Computed properties of Hf2Fe6B (Fm-3m)

Hf2Fe6B was derived from Hf2Co6B (Fm-3m; itself a constructed crystal) by replacing Co by Fe.

The geometry is from r2SCAN (VASP, 520 eV cutoff) under symmetry constraints. Values from PBEsol (VASP), the machine-learned potential PET-OMat-S and vdW-DF2 (VASP) follow a separate relaxation.

Computing times, on virtual CPUs of a shared Intel Xeon server
Method | k-points | One run
r2SCAN (VASP) | 8×8×8 | not given
PBEsol (VASP) | 8×8×8 | not given
vdW-DF2 (VASP) | 8×8×8 | not given
PET-OMat-S | n/a | under 1 s on 1 CPU
PBEsol+DMFT (w2dynamics) | 12×12×12 | 5.9 min on 8 CPUs
One run is the wall time to compute the 9-atom cell from scratch, at fixed geometry with those k-points, plus any analysis of its bands, orbitals and charges, which differs between methods. DMFT's k-points and times are for primitive cells, which can have fewer atoms, and one run covers its bands and all the iterations of its loop.

r2SCAN tends to overstate a metal's moments. vdW-DF2 is the second nonlocal van der Waals functional, made for molecules. The density of states is a broadened average over interpolated bands, and can be 20% or more from the value at the Fermi level itself. Bulk Hf2Fe6B was computed with parallel spins. At its relaxed geometry under PBEsol, one antiparallel start ends about 20 meV per magnetic atom higher, and no other order was tried. That test may not hold for r2SCAN, which finds much larger moments.

The crystal is cubic (Fm-3m). Its primitive cell in POSCAR format:
Hf2Fe6B
1.0
-2.7011 -2.7011 3.8199
-2.7011 2.7011 3.8199
-5.4021 0 0
B Fe Hf
1 6 2
Direct
0 0 0
0.7395 0.2605 0.2605
0.2605 0.7395 0.7395
0.2605 0.7395 0.2605
0.7395 0.2605 0.7395
0.2605 0.2605 0.7395
0.7395 0.7395 0.2605
0.25 0.25 0.25
0.75 0.75 0.75

Property | r2SCAN | PBEsol | PET-OMat-S | vdW-DF2
Formation energy (eV/atom) | 0.030 | −0.215 | −0.184 | −0.153
Spin moment per atom (μB) | 0.99 | 0.54 | n/a | 0.55
Volume per atom (Å³) | 12.39 | 11.66 | 12.21 | 12.83
Bulk modulus (GPa) | n/a | n/a | 154 | n/a
Density of states at E_F (states/eV per atom) | 1.21 | 1.35 | n/a | 1.64

It has no band gap in r2SCAN, and the states at the Fermi level are mainly Fe d. Dynamical mean-field theory (PBEsol+DMFT in w2dynamics; U = 6.6 eV and J = 0.82 eV on Fe d) describes the paramagnet at 600 K. Such results depend on U and J. The paramagnet is a Fermi liquid. It has a mass enhancement of 1.9 and unscreened d moments of up to 0.8 μB.

At 0 K, PET-OMat-S finds no imaginary vibration in a supercell of 72 atoms. In r2SCAN it is unstable against its elements.